Relaxed structures from a DFT study of O on Se's site in free-standing monolayer PdSe2 (pentagonal)

They can include metastable forms and reference structures, such as a clean host or a free molecule. Learned potentials proposed many of the starting structures, and made any amorphous part.

A slab (OPd24Se47, charge +2), relaxed in r2SCAN+rVV10:
72
Lattice="16.9274 11.692 0 -16.9274 11.692 0 0 0 18" pbc="T T F"
Se -1.15 1.419 7.928
Se -2.868 4.377 7.905
Se 10.052 7.233 7.913
Se 8.434 10.143 7.882
Se 14.166 10.182 7.947
Se 10.063 13.123 7.915
Se -8.49 15.985 7.923
Se 4.555 18.856 7.942
Se -6.864 7.247 8.034
Se 4.353 7.212 7.969
Se -1.216 7.271 8.012
Se -8.496 10.141 8.022
Se 2.781 10.164 8.009
Se -12.651 13.02 7.988
Se -6.903 13.079 8.033
Se 4.425 13.076 7.964
Se -2.795 16.026 8.046
Se 2.826 15.992 8.024
Se 8.457 16.014 8.015
Se 2.711 4.268 8.06
Se -14.212 9.918 8.126
Se -2.827 10.203 8.065
Se -1.211 13.118 8.108
Se -1.162 19.012 8.077
Pd -0.67 3.63 8.647
Pd 10.666 9.471 8.631
Pd 2.294 18.235 8.614
Pd 4.949 3.565 8.71
Pd 7.83 6.526 8.669
Pd 5.013 9.449 8.7
Pd -9.142 12.379 8.732
Pd 7.859 12.373 8.675
Pd -6.274 15.323 8.728
Pd 10.684 15.315 8.737
Pd -9.064 6.536 8.819
Pd 2.153 6.523 8.795
Pd -3.432 6.569 8.766
Pd -11.935 9.389 8.813
Pd -6.271 9.478 8.797
Pd -0.612 9.486 8.802
Pd -14.787 12.283 8.761
Pd -3.444 12.422 8.824
Pd 2.216 12.403 8.786
Pd 13.632 12.411 8.764
Pd 5.04 15.299 8.78
Pd -0.587 15.354 8.849
Pd -3.404 18.266 8.756
Pd -0.657 21.181 8.912
Se 11.343 11.7 9.3
Se -3.991 2.961 9.446
Se 5.611 5.806 9.419
Se 7.243 8.76 9.424
Se -9.732 14.618 9.445
Se -5.649 17.565 9.439
Se -4.053 20.508 9.435
Se 1.493 2.814 9.5
Se -5.642 5.848 9.523
Se -0.072 5.844 9.549
Se -4.049 8.792 9.538
Se 1.605 8.768 9.55
Se -11.377 11.669 9.496
Se -5.675 11.715 9.548
Se 5.647 11.672 9.458
Se 7.255 14.581 9.496
Se -4.063 14.66 9.542
Se 0.115 17.601 9.517
Se -9.69 8.774 9.566
Se 0.012 11.71 9.599
Se 1.63 14.637 9.585
Se 5.653 17.515 9.575
O 0.508 22.849 9.783
Se 1.387 21.353 10.118

A slab (OPd24Se47, charge +2, net moment 2 μB), relaxed in r2SCAN+rVV10:
72
Lattice="16.9274 11.692 0 -16.9274 11.692 0 0 0 18" pbc="T T F"
Se -14.114 10.159 8.079
Se 14.03 10.161 8.244
Se 4.429 18.907 8.225
Se -1.12 1.262 8.333
Se -2.803 4.259 8.315
Se -6.855 7.229 8.303
Se -1.191 7.217 8.333
Se -8.475 10.161 8.277
Se -2.818 10.168 8.308
Se -12.599 13.071 8.349
Se -6.885 13.096 8.332
Se 8.467 15.993 8.341
Se -2.821 16.051 8.323
Se 2.778 4.299 8.396
Se 4.4 7.233 8.421
Se 10.055 7.247 8.388
Se 2.795 10.156 8.424
Se 8.449 10.156 8.403
Se -1.202 13.12 8.36
Se 4.413 13.079 8.384
Se 10.072 13.075 8.357
Se -8.497 16.005 8.368
Se 2.799 16.028 8.363
Se -1.205 19.051 8.356
Pd -11.917 9.46 8.948
Pd -14.839 12.365 8.855
Pd -0.607 21.313 8.874
O 0.017 0.029 9.03
Pd -3.419 6.517 9.043
Pd 2.205 18.292 9.042
Pd -0.588 3.511 9.086
Pd 4.987 3.597 9.13
Pd -9.078 6.543 9.053
Pd 7.839 6.536 9.148
Pd -6.258 9.462 9.05
Pd -0.621 9.46 9.115
Pd 10.676 9.473 9.14
Pd -9.111 12.38 9.057
Pd -3.432 12.403 9.064
Pd 7.849 12.392 9.133
Pd 13.561 12.356 9.1
Pd -6.263 15.319 9.095
Pd 5.023 15.321 9.099
Pd 10.691 15.301 9.099
Pd -0.613 15.369 9.104
Pd -3.419 18.283 9.104
Pd 2.182 6.519 9.168
Pd 5.018 9.464 9.169
Pd 2.194 12.4 9.153
Se 1.59 20.59 9.655
Se -3.998 2.905 9.845
Se -5.64 5.849 9.821
Se -9.712 8.778 9.771
Se -4.034 8.754 9.787
Se -11.338 11.655 9.794
Se -5.652 11.692 9.809
Se -4.032 14.634 9.817
Se 0.003 17.626 9.85
Se 5.62 17.566 9.794
Se 1.591 2.817 9.852
Se -0.045 5.784 9.858
Se 5.623 5.821 9.897
Se 1.576 8.756 9.921
Se 7.24 8.767 9.914
Se -0.032 11.702 9.881
Se 5.63 11.702 9.899
Se 11.3 11.706 9.865
Se -9.712 14.589 9.858
Se 1.592 14.65 9.882
Se 7.246 14.632 9.867
Se -5.63 17.542 9.855
Se -4.013 20.501 9.865

A slab (OPd24Se47), relaxed in r2SCAN+rVV10:
72
Lattice="16.9274 11.692 0 -16.9274 11.692 0 0 0 18" pbc="T T F"
Se -14.123 10.157 8.073
Se 4.417 18.912 8.219
Se -1.115 1.256 8.291
Se -2.8 4.256 8.286
Se -6.858 7.226 8.289
Se -1.187 7.217 8.326
Se -8.472 10.163 8.272
Se -2.812 10.17 8.296
Se 14.046 10.176 8.251
Se -6.885 13.095 8.326
Se 8.47 15.995 8.329
Se -2.815 16.055 8.326
Se 2.766 4.296 8.42
Se 4.388 7.232 8.419
Se 10.052 7.254 8.387
Se 2.797 10.159 8.425
Se 8.457 10.157 8.405
Se -12.617 13.079 8.351
Se -1.205 13.123 8.36
Se 4.406 13.082 8.384
Se 10.073 13.067 8.36
Se -8.488 16.012 8.363
Se 2.799 16.029 8.363
Se -1.207 19.051 8.359
Pd -11.922 9.463 8.941
Pd -14.852 12.361 8.855
Pd -0.606 21.311 8.887
Pd -9.079 6.544 9.043
Pd -3.413 6.516 9.025
Pd -6.257 9.461 9.037
Pd -9.111 12.383 9.047
Pd 2.202 18.294 9.048
O 0.019 0.029 9.053
Pd -0.6 3.511 9.088
Pd 4.979 3.598 9.136
Pd 7.838 6.538 9.143
Pd -0.62 9.462 9.108
Pd -3.431 12.404 9.062
Pd 7.852 12.392 9.136
Pd 13.57 12.366 9.109
Pd -6.261 15.32 9.091
Pd 5.021 15.324 9.099
Pd 10.69 15.298 9.085
Pd -0.613 15.37 9.112
Pd -3.417 18.286 9.108
Pd 2.177 6.52 9.183
Pd 5.015 9.464 9.167
Pd 10.678 9.477 9.154
Pd 2.192 12.402 9.156
Se 1.588 20.593 9.671
Se -4 2.918 9.841
Se -5.627 5.842 9.802
Se -9.721 8.777 9.76
Se -4.038 8.751 9.775
Se -11.336 11.658 9.781
Se -5.646 11.687 9.806
Se -9.716 14.591 9.845
Se -4.036 14.634 9.818
Se 5.623 17.571 9.79
Se 1.561 2.802 9.861
Se -0.048 5.787 9.869
Se 5.625 5.823 9.897
Se 1.568 8.76 9.927
Se 7.233 8.766 9.915
Se -0.031 11.703 9.884
Se 5.634 11.702 9.9
Se 11.314 11.711 9.878
Se 7.24 14.633 9.857
Se 1.589 14.651 9.893
Se -5.626 17.545 9.856
Se 0.007 17.624 9.86
Se -4.009 20.507 9.866

A slab (OPd24Se47, charge +1, net moment 1 μB), relaxed in r2SCAN+rVV10:
72
Lattice="16.9274 11.692 0 -16.9274 11.692 0 0 0 18" pbc="T T F"
Se -14.119 10.163 8.07
Se -8.472 10.163 8.247
Se 14.035 10.166 8.233
Se 4.422 18.907 8.205
Se -1.119 1.269 8.32
Se -2.797 4.251 8.287
Se -6.856 7.224 8.262
Se -1.187 7.22 8.334
Se -2.81 10.164 8.288
Se -6.884 13.095 8.312
Se 10.07 13.066 8.342
Se 8.471 15.99 8.31
Se -2.82 16.051 8.313
Se 2.776 4.302 8.417
Se 4.396 7.233 8.423
Se 10.05 7.247 8.385
Se 8.449 10.15 8.403
Se 2.798 10.161 8.435
Se -12.606 13.075 8.35
Se -1.202 13.125 8.359
Se 4.41 13.076 8.377
Se -8.494 16.006 8.361
Se 2.799 16.033 8.364
Se -1.205 19.057 8.359
Pd -11.919 9.46 8.931
Pd -14.844 12.366 8.854
Pd -0.608 21.319 8.876
O 0.015 0.033 9.037
Pd -9.078 6.541 9.018
Pd -3.416 6.514 9.02
Pd -6.257 9.458 9.013
Pd -9.109 12.38 9.038
Pd -3.431 12.401 9.05
Pd 2.204 18.296 9.04
Pd -0.591 3.513 9.093
Pd 4.986 3.598 9.137
Pd 7.837 6.534 9.145
Pd -0.62 9.462 9.115
Pd 10.677 9.473 9.137
Pd 7.85 12.389 9.123
Pd 13.56 12.361 9.087
Pd -6.262 15.317 9.082
Pd 5.024 15.322 9.087
Pd 10.692 15.296 9.064
Pd -0.615 15.372 9.107
Pd -3.417 18.284 9.099
Pd 2.182 6.522 9.182
Pd 5.018 9.465 9.176
Pd 2.194 12.403 9.158
Se -9.711 8.773 9.736
Se 1.589 20.596 9.654
Se -4.003 2.914 9.837
Se -5.637 5.842 9.782
Se -4.041 8.751 9.768
Se -11.331 11.653 9.78
Se -5.649 11.682 9.785
Se -9.709 14.584 9.847
Se -4.035 14.631 9.811
Se 7.247 14.632 9.839
Se -5.626 17.538 9.844
Se 0.006 17.628 9.85
Se 5.625 17.571 9.78
Se 1.58 2.813 9.861
Se -0.044 5.787 9.864
Se 5.624 5.822 9.907
Se 1.571 8.761 9.93
Se 7.237 8.761 9.916
Se -0.032 11.706 9.881
Se 5.633 11.707 9.904
Se 11.304 11.705 9.854
Se 1.588 14.654 9.884
Se -4.01 20.505 9.86

A slab (OPd24Se47), relaxed in HSE06:
72
Lattice="17.0428 11.6918 0 -17.0428 11.6918 0 0 0 17" pbc="T T F"
Se -14.211 10.154 7.612
Se 4.436 18.911 7.737
Se -1.123 1.251 7.809
Se -2.811 4.255 7.804
Se -6.916 7.222 7.798
Se -1.211 7.215 7.837
Se -8.527 10.161 7.79
Se -2.826 10.165 7.811
Se 14.157 10.169 7.759
Se -6.947 13.091 7.842
Se -2.831 16.049 7.837
Se 8.535 15.991 7.834
Se 2.799 4.293 7.927
Se 4.413 7.229 7.931
Se 10.106 7.247 7.892
Se 2.827 10.156 7.933
Se 8.519 10.153 7.908
Se -12.717 13.072 7.877
Se -1.228 13.118 7.869
Se 4.428 13.076 7.893
Se 10.129 13.065 7.86
Se -8.542 16.006 7.878
Se 2.829 16.023 7.868
Se -1.225 19.05 7.879
Pd -12.004 9.463 8.446
Pd -14.959 12.36 8.372
Pd -0.609 21.314 8.397
O 0.018 0.037 8.539
Pd -9.142 6.542 8.53
Pd -3.44 6.516 8.519
Pd -6.304 9.46 8.526
Pd -9.177 12.384 8.547
Pd 2.215 18.287 8.537
Pd -0.604 3.515 8.579
Pd 5.013 3.599 8.633
Pd 7.889 6.537 8.634
Pd -0.626 9.462 8.597
Pd 10.748 9.475 8.629
Pd -3.458 12.402 8.551
Pd 2.206 12.401 8.641
Pd 7.904 12.391 8.619
Pd 13.66 12.363 8.592
Pd -6.307 15.319 8.582
Pd 5.055 15.321 8.584
Pd 10.76 15.296 8.568
Pd -0.621 15.367 8.597
Pd -3.444 18.285 8.595
Pd 2.193 6.522 8.666
Pd 5.051 9.464 8.658
Se -9.795 8.776 9.235
Se -4.081 8.754 9.245
Se 1.588 20.577 9.157
Se 1.567 2.822 9.332
Se -4.044 2.916 9.307
Se -5.66 5.844 9.268
Se -0.035 5.793 9.332
Se -11.408 11.662 9.263
Se -5.68 11.689 9.274
Se -0.021 11.705 9.348
Se 11.4 11.71 9.329
Se -9.792 14.596 9.324
Se -4.077 14.636 9.286
Se 7.281 14.635 9.319
Se -5.659 17.548 9.32
Se 0.013 17.623 9.324
Se 5.671 17.57 9.258
Se -4.052 20.509 9.325
Se 5.67 5.827 9.368
Se 1.57 8.763 9.388
Se 7.275 8.77 9.382
Se 5.683 11.705 9.367
Se 1.588 14.653 9.352

A slab (OPd24Se47, charge -1, net moment 1 μB), relaxed in r2SCAN+rVV10:
72
Lattice="16.9274 11.692 0 -16.9274 11.692 0 0 0 18" pbc="T T F"
Se -14.12 10.157 8.066
Se 14.05 10.204 8.15
Se -1.127 1.286 8.232
Se -2.811 4.266 8.242
Se -6.858 7.231 8.242
Se -8.471 10.169 8.241
Se 4.412 18.924 8.204
Se -1.189 7.221 8.314
Se 10.046 7.247 8.34
Se -2.81 10.166 8.274
Se -6.878 13.102 8.271
Se -1.207 13.109 8.343
Se 10.069 13.068 8.319
Se -8.496 16.018 8.346
Se -2.807 16.04 8.291
Se 8.463 15.994 8.287
Se -1.227 19.027 8.339
Se 2.773 4.302 8.43
Se 2.8 10.156 8.436
Se 8.441 10.165 8.376
Se -12.593 13.098 8.351
Se 4.408 13.085 8.391
Se 2.803 16.023 8.359
Se 4.395 7.24 8.456
Pd -14.847 12.378 8.819
Pd -0.619 21.306 8.834
Pd -11.905 9.477 8.926
O 0.025 0.049 8.95
Pd -0.615 3.53 9.049
Pd -9.076 6.546 9.001
Pd -3.421 6.52 8.995
Pd -6.258 9.463 8.998
Pd -9.098 12.389 9.022
Pd -3.436 12.396 9.031
Pd 13.562 12.382 9.045
Pd 10.685 15.3 9.04
Pd 2.196 18.289 9.026
Pd 4.999 3.609 9.139
Pd 7.84 6.546 9.133
Pd -0.623 9.459 9.1
Pd 10.672 9.477 9.085
Pd 7.853 12.399 9.118
Pd -6.266 15.323 9.055
Pd -0.609 15.348 9.099
Pd 5.029 15.327 9.09
Pd -3.434 18.265 9.053
Pd 2.178 6.525 9.197
Pd 5.02 9.473 9.185
Pd 2.193 12.402 9.159
Se 1.583 20.601 9.649
Se -9.704 8.776 9.736
Se -4.045 8.753 9.749
Se 1.54 2.805 9.839
Se -4.007 2.924 9.797
Se -5.636 5.843 9.761
Se -11.314 11.666 9.764
Se -5.658 11.692 9.767
Se 11.317 11.702 9.825
Se -9.699 14.593 9.842
Se -4.044 14.629 9.78
Se 7.252 14.644 9.838
Se -5.648 17.546 9.832
Se 0.002 17.602 9.821
Se 5.629 17.579 9.761
Se -4.006 20.512 9.751
Se -0.055 5.788 9.851
Se 5.641 5.83 9.921
Se 1.563 8.763 9.934
Se 7.245 8.774 9.908
Se -0.035 11.698 9.87
Se 5.644 11.713 9.905
Se 1.594 14.652 9.892

A slab (OPd24Se47, charge -1, net moment 1 μB), relaxed in HSE06:
72
Lattice="17.0428 11.6918 0 -17.0428 11.6918 0 0 0 17" pbc="T T F"
Se 14.175 10.209 7.631
Se -1.105 1.312 7.739
Se -14.223 10.146 7.672
Se 4.416 18.926 7.743
Se -2.825 4.276 7.763
Se -6.92 7.228 7.77
Se -1.216 7.229 7.814
Se -8.531 10.163 7.787
Se -2.83 10.163 7.812
Se -6.948 13.088 7.831
Se 10.13 13.067 7.821
Se 8.531 15.991 7.799
Se 2.809 4.311 7.9
Se 4.424 7.238 7.92
Se 10.103 7.227 7.854
Se 2.834 10.155 7.913
Se 8.51 10.16 7.866
Se -12.7 13.085 7.871
Se -1.239 13.089 7.874
Se 4.427 13.08 7.887
Se -8.545 16.006 7.873
Se -2.816 16.016 7.855
Se 2.83 16.015 7.872
Se -1.253 18.95 7.855
Pd -14.96 12.401 8.348
Pd -0.616 21.266 8.369
O 0.051 0.149 8.478
Pd -0.614 3.561 8.53
Pd -9.142 6.541 8.504
Pd -3.446 6.525 8.495
Pd -11.997 9.477 8.461
Pd -6.309 9.459 8.516
Pd 10.748 9.468 8.543
Pd -9.177 12.385 8.545
Pd 13.672 12.384 8.519
Pd 10.758 15.298 8.53
Pd 5.021 3.611 8.619
Pd 2.2 6.538 8.642
Pd 7.886 6.543 8.616
Pd -0.626 9.461 8.586
Pd 5.057 9.47 8.643
Pd -3.471 12.386 8.561
Pd 2.211 12.393 8.634
Pd 7.908 12.395 8.592
Pd -6.319 15.314 8.585
Pd -0.606 15.319 8.621
Pd 5.061 15.322 8.574
Pd -3.466 18.241 8.554
Pd 2.205 18.272 8.552
Se -5.664 5.842 9.233
Se -9.785 8.768 9.233
Se -4.089 8.752 9.239
Se 5.671 17.574 9.237
Se -4.036 20.517 9.176
Se 1.595 20.56 9.218
Se -4.044 2.925 9.264
Se 1.552 2.853 9.289
Se -0.031 5.82 9.306
Se -11.405 11.675 9.267
Se -5.696 11.685 9.275
Se -0.017 11.692 9.345
Se 11.424 11.694 9.254
Se -9.794 14.597 9.321
Se -4.093 14.619 9.297
Se 7.291 14.639 9.297
Se -5.689 17.547 9.322
Se 0 17.57 9.319
Se 5.672 5.837 9.367
Se 1.575 8.768 9.368
Se 7.285 8.779 9.354
Se 5.692 11.709 9.352
Se 1.609 14.635 9.364

A slab (OPd24Se47, charge -2), relaxed in r2SCAN+rVV10:
72
Lattice="16.9274 11.692 0 -16.9274 11.692 0 0 0 18" pbc="T T F"
Se -14.103 10.16 8.018
Se 14.045 10.223 8.065
Se -1.146 1.299 8.168
Se -2.82 4.264 8.192
Se -6.851 7.23 8.205
Se -8.465 10.173 8.201
Se -2.803 10.162 8.245
Se -6.868 13.113 8.205
Se -2.804 16.028 8.235
Se 4.421 18.924 8.196
Se -1.19 7.215 8.316
Se 10.04 7.247 8.316
Se -1.202 13.105 8.336
Se 10.067 13.065 8.301
Se -8.505 16.022 8.339
Se 8.458 15.99 8.27
Se -1.241 19.028 8.315
Se 8.427 10.17 8.39
Se -12.575 13.112 8.371
Se 2.814 16.015 8.378
Se 2.787 4.305 8.464
Se 2.804 10.15 8.498
Se 4.42 13.086 8.452
Se 4.4 7.25 8.562
O 0.025 0.043 8.833
Pd -14.839 12.376 8.775
Pd -0.631 21.309 8.761
Pd -11.885 9.484 8.899
Pd -0.627 3.53 9.008
Pd -9.066 6.549 8.975
Pd -3.429 6.514 8.964
Pd -6.254 9.466 8.953
Pd -9.078 12.392 8.996
Pd -3.435 12.393 8.991
Pd 13.555 12.391 8.993
Pd -6.263 15.329 9.011
Pd 10.686 15.3 9.011
Pd -3.444 18.249 9.001
Pd 2.199 18.289 9.002
Pd -0.626 9.451 9.106
Pd 10.671 9.479 9.05
Pd 7.861 12.408 9.142
Pd -0.61 15.344 9.079
Pd 5.044 15.334 9.118
Pd 5.023 3.608 9.172
Pd 7.848 6.549 9.151
Pd 2.198 12.405 9.204
Pd 2.176 6.517 9.255
Pd 5.029 9.487 9.261
Se 1.573 20.619 9.58
Se -5.646 5.841 9.739
Se -9.681 8.781 9.707
Se -4.049 8.754 9.712
Se -11.284 11.663 9.743
Se -5.667 11.697 9.72
Se -4.042 14.628 9.726
Se -4.001 20.51 9.662
Se 1.518 2.788 9.815
Se -4.005 2.926 9.756
Se -0.073 5.77 9.847
Se 11.318 11.696 9.804
Se -5.661 17.543 9.816
Se 0.002 17.601 9.78
Se 5.643 17.593 9.755
Se 7.265 8.775 9.943
Se -0.044 11.695 9.87
Se -9.669 14.592 9.858
Se 1.587 14.665 9.912
Se 7.274 14.659 9.855
Se 5.673 5.818 9.982
Se 1.549 8.76 9.978
Se 5.665 11.728 9.964

A slab (OPd24Se47, charge -2), relaxed in r2SCAN+rVV10:
72
Lattice="16.9274 11.692 0 -16.9274 11.692 0 0 0 18" pbc="T T F"
Se -1.598 1.605 7.805
Se -2.966 4.373 8.262
Se -14.039 10.011 8.292
Se 14.313 10.359 8.379
Se -12.618 13.056 8.416
Se 2.72 4.237 8.524
Se -1.237 7.266 8.453
Se 10.051 7.278 8.497
Se -8.476 10.144 8.504
Se -2.835 10.202 8.538
Se -6.871 13.116 8.497
Se -8.478 16.018 8.495
Se -2.749 16.071 8.548
Se 4.459 18.858 8.539
Se -6.878 7.247 8.569
Se 4.372 7.215 8.595
Se 8.453 10.18 8.626
Se -1.187 13.12 8.617
Se 10.049 13.071 8.626
Se 8.416 16 8.607
Se -1.139 19.064 8.609
Se 2.791 10.144 8.668
Se 4.414 13.059 8.701
Se 2.824 15.969 8.655
Pd -0.757 3.617 8.903
Pd -14.819 12.174 8.943
Pd 13.471 12.484 9.137
Pd 4.947 3.569 9.249
Pd -3.462 6.574 9.199
Pd -11.856 9.426 9.195
Pd -9.098 12.384 9.206
Pd -6.25 15.353 9.243
Pd -3.374 18.317 9.235
Pd -0.4 21.294 9.192
Pd 2.144 6.475 9.309
Pd 7.84 6.535 9.28
Pd -6.261 9.493 9.284
Pd -0.64 9.465 9.309
Pd 10.716 9.503 9.251
Pd -3.427 12.435 9.288
Pd 10.651 15.323 9.303
Pd 2.24 18.231 9.348
Pd -9.076 6.546 9.362
Pd 5.009 9.433 9.392
Pd 2.193 12.373 9.446
Pd 7.844 12.386 9.422
Pd 5.036 15.289 9.434
Pd -0.581 15.35 9.39
O 0.307 23.143 9.366
Se 1.317 2.676 9.713
Se -3.92 20.593 9.845
Se -4.004 3.015 9.93
Se -0.096 5.746 9.906
Se -11.332 11.68 9.91
Se -5.622 5.843 10.045
Se 5.622 5.79 10.033
Se -4.049 8.806 10.046
Se -5.651 11.728 10.011
Se -9.736 14.591 9.957
Se -4.036 14.675 10.013
Se -5.607 17.595 9.968
Se 1.718 20.518 9.99
Se 1.532 8.695 10.101
Se 7.239 8.735 10.099
Se -9.668 8.793 10.075
Se -0.038 11.678 10.142
Se 11.356 11.694 10.084
Se 5.642 17.54 10.138
Se 0.017 17.6 10.135
Se 5.638 11.651 10.189
Se 1.603 14.616 10.195
Se 7.259 14.619 10.179

A slab (OPd24Se47, charge -2, net moment 2 μB), relaxed in r2SCAN+rVV10:
72
Lattice="16.9274 11.692 0 -16.9274 11.692 0 0 0 18" pbc="T T F"
Se -14.132 10.166 8.018
Se 14.052 10.199 8.101
Se -1.122 1.283 8.178
Se -2.801 4.249 8.172
Se -6.863 7.217 8.165
Se -8.482 10.178 8.19
Se -2.776 10.164 8.177
Se -6.888 13.105 8.213
Se -2.786 16.038 8.223
Se 4.407 18.919 8.179
Se -1.165 7.216 8.26
Se 10.034 7.245 8.347
Se -12.596 13.108 8.348
Se -1.173 13.104 8.278
Se 10.059 13.05 8.316
Se 8.461 15.984 8.289
Se -1.212 19.026 8.278
Se 8.434 10.162 8.44
Se 4.403 13.077 8.448
Se -8.506 16.027 8.373
Se 2.79 16.018 8.372
Se 2.767 4.312 8.45
Se 4.39 7.244 8.532
Se 2.791 10.154 8.492
Pd -14.852 12.381 8.792
Pd -0.616 21.306 8.781
O 0.027 0.047 8.906
Pd -3.405 6.506 8.91
Pd -11.918 9.482 8.887
Pd -6.257 9.46 8.902
Pd -3.411 12.389 8.933
Pd -0.614 3.521 9.005
Pd -9.081 6.548 8.959
Pd -9.107 12.39 8.988
Pd 13.576 12.376 9.003
Pd -6.262 15.318 9.014
Pd 10.693 15.291 9.005
Pd -3.415 18.257 8.991
Pd 2.188 18.296 9.004
Pd -0.619 9.454 9.068
Pd 10.679 9.471 9.09
Pd -0.602 15.345 9.062
Pd 5.019 15.331 9.112
Pd 4.992 3.612 9.165
Pd 2.163 6.526 9.235
Pd 7.832 6.547 9.178
Pd 2.178 12.402 9.197
Pd 7.846 12.4 9.159
Pd 5.012 9.479 9.261
Se -4.035 8.745 9.631
Se 1.584 20.61 9.615
Se -3.986 2.921 9.743
Se -5.629 5.851 9.683
Se -9.712 8.781 9.67
Se -11.323 11.663 9.748
Se -5.64 11.687 9.669
Se -4.025 14.615 9.692
Se 5.622 17.595 9.75
Se -3.984 20.5 9.706
Se 1.527 2.796 9.833
Se -0.08 5.778 9.83
Se 11.334 11.703 9.808
Se -9.706 14.579 9.838
Se 7.246 14.652 9.844
Se -5.623 17.539 9.794
Se -0.007 17.604 9.783
Se -0.063 11.696 9.854
Se 1.582 14.655 9.92
Se 5.634 5.822 9.982
Se 1.538 8.759 9.977
Se 7.239 8.77 9.962
Se 5.638 11.724 9.975

A slab (OPd24Se47, charge -2), relaxed in HSE06:
72
Lattice="17.0428 11.6918 0 -17.0428 11.6918 0 0 0 17" pbc="T T F"
Se -14.206 10.157 7.559
Se 14.153 10.206 7.591
Se -1.148 1.289 7.69
Se -2.827 4.264 7.691
Se -6.912 7.229 7.683
Se -8.518 10.176 7.706
Se -6.931 13.108 7.74
Se 4.433 18.926 7.701
Se -1.213 7.216 7.802
Se 10.099 7.231 7.848
Se -2.819 10.161 7.753
Se 10.121 13.057 7.791
Se -2.82 16.022 7.785
Se 8.523 15.985 7.75
Se 2.813 4.301 7.945
Se 8.492 10.161 7.887
Se -12.681 13.108 7.902
Se -1.237 13.1 7.859
Se 4.439 13.084 7.945
Se -8.553 16.017 7.87
Se 2.838 16.009 7.882
Se -1.271 19.024 7.899
Se 4.429 7.248 8.038
Se 2.836 10.148 7.975
Pd -14.949 12.378 8.301
Pd -0.639 21.309 8.301
O 0.021 0.067 8.36
Pd -9.13 6.547 8.435
Pd -3.452 6.515 8.429
Pd -11.97 9.483 8.387
Pd -6.303 9.464 8.43
Pd -0.629 3.535 8.486
Pd 10.739 9.476 8.535
Pd -9.149 12.392 8.492
Pd -3.469 12.387 8.497
Pd 13.651 12.388 8.476
Pd -6.313 15.324 8.533
Pd 10.753 15.297 8.468
Pd -3.477 18.244 8.54
Pd 2.213 18.279 8.501
Pd 7.895 6.549 8.648
Pd -0.631 9.45 8.575
Pd 7.911 12.404 8.607
Pd -0.615 15.333 8.591
Pd 5.078 15.333 8.587
Pd 5.049 3.616 8.656
Pd 2.197 6.523 8.703
Pd 5.063 9.485 8.722
Pd 2.214 12.398 8.672
Se -4.049 20.518 9.146
Se 1.577 20.603 9.081
Se -4.053 2.929 9.2
Se -5.679 5.843 9.166
Se -9.759 8.778 9.156
Se -4.092 8.751 9.164
Se -11.356 11.662 9.221
Se -5.706 11.689 9.199
Se -4.085 14.623 9.222
Se 5.693 17.593 9.201
Se 1.525 2.821 9.279
Se -0.052 5.783 9.286
Se -0.028 11.687 9.324
Se 11.4 11.698 9.251
Se -9.76 14.592 9.33
Se 7.312 14.659 9.293
Se -5.709 17.54 9.325
Se 0.024 17.582 9.277
Se 5.706 5.832 9.441
Se 1.556 8.765 9.408
Se 7.297 8.782 9.4
Se 5.71 11.728 9.41
Se 1.596 14.658 9.374

A slab (OPd24Se47), relaxed in HSE06:
72
Lattice="17.0428 11.6918 0 -17.0428 11.6918 0 0 0 17" pbc="T T F"
Se -14.211 10.157 7.616
Se 4.435 18.914 7.741
Se -1.122 1.255 7.809
Se -2.81 4.259 7.809
Se -6.916 7.225 7.797
Se -1.212 7.218 7.838
Se -8.527 10.164 7.785
Se -2.826 10.169 7.81
Se 14.16 10.171 7.76
Se -6.947 13.095 7.836
Se 8.536 15.994 7.836
Se -2.829 16.054 7.841
Se 2.799 4.296 7.923
Se 4.414 7.233 7.928
Se 10.106 7.251 7.889
Se 2.829 10.16 7.93
Se 8.518 10.157 7.908
Se -12.717 13.074 7.876
Se -1.228 13.122 7.87
Se 4.429 13.08 7.894
Se 10.128 13.069 7.86
Se -8.542 16.01 7.873
Se 2.829 16.028 7.872
Se -1.223 19.054 7.885
Pd -12.003 9.466 8.448
Pd -14.959 12.363 8.372
Pd -0.607 21.319 8.404
O 0.018 0.042 8.542
Pd -9.141 6.545 8.53
Pd -3.44 6.52 8.521
Pd -6.304 9.463 8.522
Pd -9.177 12.387 8.543
Pd 2.216 18.291 8.542
Pd -0.602 3.519 8.582
Pd 5.014 3.602 8.629
Pd 7.889 6.541 8.632
Pd -0.626 9.465 8.595
Pd 10.748 9.479 8.627
Pd -3.458 12.406 8.55
Pd 2.207 12.404 8.64
Pd 7.904 12.394 8.622
Pd 13.662 12.366 8.591
Pd -6.308 15.323 8.577
Pd 5.056 15.325 8.587
Pd 10.761 15.3 8.57
Pd -0.62 15.37 8.601
Pd -3.443 18.289 8.598
Pd 2.194 6.525 8.661
Pd 5.051 9.467 8.658
Se -9.793 8.78 9.233
Se -4.082 8.758 9.245
Se 1.589 20.581 9.164
Se 1.57 2.826 9.331
Se -4.044 2.918 9.309
Se -5.661 5.848 9.269
Se -0.032 5.798 9.331
Se -11.406 11.666 9.262
Se -5.681 11.694 9.269
Se -0.02 11.708 9.346
Se 11.401 11.714 9.326
Se -9.791 14.599 9.319
Se -4.079 14.639 9.285
Se 7.282 14.639 9.322
Se -5.66 17.552 9.317
Se 0.014 17.626 9.331
Se 5.673 17.573 9.26
Se -4.052 20.514 9.326
Se 5.67 5.829 9.365
Se 1.571 8.766 9.384
Se 7.276 8.773 9.381
Se 5.683 11.708 9.368
Se 1.589 14.655 9.354
